Relaxed structures: Sr3Ga3Ge2SbO14

Biaxial strain was applied to Sr3Ga3Ge2SbO14 in the (0001) plane. Positive strain is tensile. The atoms and the rest of the lattice relaxed, so that the only stress is the imposed one.

Sr3Ga3Ge2SbO14 (P321), relaxed in PBEsol:
{"group": "P321", "cell": {"a": 8.353, "c": 5.133}, "sites": [["Ga", "3f", 0, 0.7559, 0.5], ["Ge", "2d", "1/3", "2/3", 0.471], ["O", "2d", "1/3", "2/3", 0.8068], ["O", "6g", 0.0871, 0.2199, 0.7678], ["O", "6g", 0.1584, 0.6964, 0.3197], ["Sb", "1a", 0, 0, 0], ["Sr", "3e", 0, 0.429, 0]]}

Sr3Ga3Ge2SbO14 (P321), relaxed in r2SCAN+D3(BJ):
{"group": "P321", "cell": {"a": 8.346, "c": 5.118}, "sites": [["Ga", "3f", 0, 0.7554, 0.5], ["Ge", "2d", "1/3", "2/3", 0.471], ["O", "2d", "1/3", "2/3", 0.806], ["O", "6g", 0.0888, 0.219, 0.7686], ["O", "6g", 0.16, 0.698, 0.3227], ["Sb", "1a", 0, 0, 0], ["Sr", "3e", 0, 0.4292, 0]]}

Sr3Ga3Ge2SbO14 (P321), -1.5% biaxial strain in the (0001) plane, relaxed in r2SCAN:
{"group": "P321", "cell": {"a": 8.254, "c": 5.188}, "sites": [["Ga", "3f", 0, 0.7581, 0.5], ["Ge", "2d", "1/3", "2/3", 0.472], ["O", "2d", "1/3", "2/3", 0.8026], ["O", "6g", 0.0876, 0.2197, 0.7685], ["O", "6g", 0.1599, 0.6993, 0.323], ["Sb", "1a", 0, 0, 0], ["Sr", "3e", 0, 0.4325, 0]]}

Sr3Ga3Ge2SbO14 (P321), -1.5% biaxial strain in the (0001) plane, relaxed in PBEsol:
{"group": "P321", "cell": {"a": 8.228, "c": 5.191}, "sites": [["Ga", "3f", 0, 0.7593, 0.5], ["Ge", "2d", "1/3", "2/3", 0.4716], ["O", "2d", "1/3", "2/3", 0.8037], ["O", "6g", 0.0848, 0.2208, 0.7672], ["O", "6g", 0.1583, 0.6982, 0.3191], ["Sb", "1a", 0, 0, 0], ["Sr", "3e", 0, 0.433, 0]]}

Sr3Ga3Ge2SbO14 (P321), -1.5% biaxial strain in the (0001) plane, relaxed in r2SCAN+D3(BJ):
{"group": "P321", "cell": {"a": 8.221, "c": 5.176}, "sites": [["Ga", "3f", 0, 0.7587, 0.5], ["Ge", "2d", "1/3", "2/3", 0.4716], ["O", "2d", "1/3", "2/3", 0.8027], ["O", "6g", 0.0867, 0.2201, 0.7681], ["O", "6g", 0.1599, 0.6999, 0.3219], ["Sb", "1a", 0, 0, 0], ["Sr", "3e", 0, 0.4333, 0]]}

Sr3Ga3Ge2SbO14 (P321), +1.5% biaxial strain in the (0001) plane, relaxed in r2SCAN:
{"group": "P321", "cell": {"a": 8.506, "c": 5.072}, "sites": [["Ga", "3f", 0, 0.7514, 0.5], ["Ge", "2d", "1/3", "2/3", 0.4711], ["O", "2d", "1/3", "2/3", 0.8094], ["O", "6g", 0.0918, 0.2177, 0.7694], ["O", "6g", 0.1598, 0.695, 0.3251], ["Sb", "1a", 0, 0, 0], ["Sr", "3e", 0, 0.4243, 0]]}

Sr3Ga3Ge2SbO14 (P321), +1.5% biaxial strain in the (0001) plane, relaxed in PBEsol:
{"group": "P321", "cell": {"a": 8.478, "c": 5.075}, "sites": [["Ga", "3f", 0, 0.7523, 0.5], ["Ge", "2d", "1/3", "2/3", 0.4705], ["O", "2d", "1/3", "2/3", 0.8102], ["O", "6g", 0.0895, 0.2191, 0.7685], ["O", "6g", 0.1583, 0.6941, 0.3206], ["Sb", "1a", 0, 0, 0], ["Sr", "3e", 0, 0.425, 0]]}

Sr3Ga3Ge2SbO14 (P321), +1.5% biaxial strain in the (0001) plane, relaxed in r2SCAN+D3(BJ):
{"group": "P321", "cell": {"a": 8.471, "c": 5.059}, "sites": [["Ga", "3f", 0, 0.752, 0.5], ["Ge", "2d", "1/3", "2/3", 0.4705], ["O", "2d", "1/3", "2/3", 0.8094], ["O", "6g", 0.091, 0.2181, 0.7691], ["O", "6g", 0.1598, 0.6957, 0.3237], ["Sb", "1a", 0, 0, 0], ["Sr", "3e", 0, 0.4252, 0]]}

Sr3Ga3Ge2SbO14 (P321), +3% biaxial strain in the (0001) plane, relaxed in r2SCAN:
{"group": "P321", "cell": {"a": 8.632, "c": 5.012}, "sites": [["Ga", "3f", 0, 0.7479, 0.5], ["Ge", "2d", "1/3", "2/3", 0.4707], ["O", "2d", "1/3", "2/3", 0.8131], ["O", "6g", 0.094, 0.2168, 0.7699], ["O", "6g", 0.1595, 0.6925, 0.3263], ["Sb", "1a", 0, 0, 0], ["Sr", "3e", 0, 0.4203, 0]]}

Sr3Ga3Ge2SbO14 (P321), +3% biaxial strain in the (0001) plane, relaxed in PBEsol:
{"group": "P321", "cell": {"a": 8.604, "c": 5.014}, "sites": [["Ga", "3f", 0, 0.7487, 0.5], ["Ge", "2d", "1/3", "2/3", 0.47], ["O", "2d", "1/3", "2/3", 0.8137], ["O", "6g", 0.092, 0.2183, 0.7691], ["O", "6g", 0.158, 0.6914, 0.3216], ["Sb", "1a", 0, 0, 0], ["Sr", "3e", 0, 0.4209, 0]]}

Sr3Ga3Ge2SbO14 (P321), +3% biaxial strain in the (0001) plane, relaxed in r2SCAN+D3(BJ):
{"group": "P321", "cell": {"a": 8.596, "c": 4.999}, "sites": [["Ga", "3f", 0, 0.7485, 0.5], ["Ge", "2d", "1/3", "2/3", 0.4701], ["O", "2d", "1/3", "2/3", 0.813], ["O", "6g", 0.0932, 0.2172, 0.7696], ["O", "6g", 0.1595, 0.6931, 0.3248], ["Sb", "1a", 0, 0, 0], ["Sr", "3e", 0, 0.4211, 0]]}

Sr3Ga3Ge2SbO14 (P321), +3% biaxial strain in the (0001) plane, other dimensions held, relaxed in r2SCAN:
{"group": "P321", "cell": {"a": 8.632, "c": 5.13}, "sites": [["Ga", "3f", 0, 0.7495, 0.5], ["Ge", "2d", "1/3", "2/3", 0.4735], ["O", "2d", "1/3", "2/3", 0.8089], ["O", "6g", 0.0952, 0.2164, 0.7708], ["O", "6g", 0.16, 0.6933, 0.3306], ["Sb", "1a", 0, 0, 0], ["Sr", "3e", 0, 0.4215, 0]]}

Sr3Ga3Ge2SbO14 (P321), +3% biaxial strain in the (0001) plane, other dimensions held, relaxed in PBEsol:
{"group": "P321", "cell": {"a": 8.604, "c": 5.133}, "sites": [["Ga", "3f", 0, 0.7503, 0.5], ["Ge", "2d", "1/3", "2/3", 0.4726], ["O", "2d", "1/3", "2/3", 0.8094], ["O", "6g", 0.0931, 0.2179, 0.7699], ["O", "6g", 0.1584, 0.692, 0.3259], ["Sb", "1a", 0, 0, 0], ["Sr", "3e", 0, 0.422, 0]]}

Sr3Ga3Ge2SbO14 (P321), +3% biaxial strain in the (0001) plane, other dimensions held, relaxed in r2SCAN+D3(BJ):
{"group": "P321", "cell": {"a": 8.596, "c": 5.118}, "sites": [["Ga", "3f", 0, 0.7501, 0.5], ["Ge", "2d", "1/3", "2/3", 0.4728], ["O", "2d", "1/3", "2/3", 0.8088], ["O", "6g", 0.0943, 0.2168, 0.7704], ["O", "6g", 0.1599, 0.6937, 0.3292], ["Sb", "1a", 0, 0, 0], ["Sr", "3e", 0, 0.4223, 0]]}
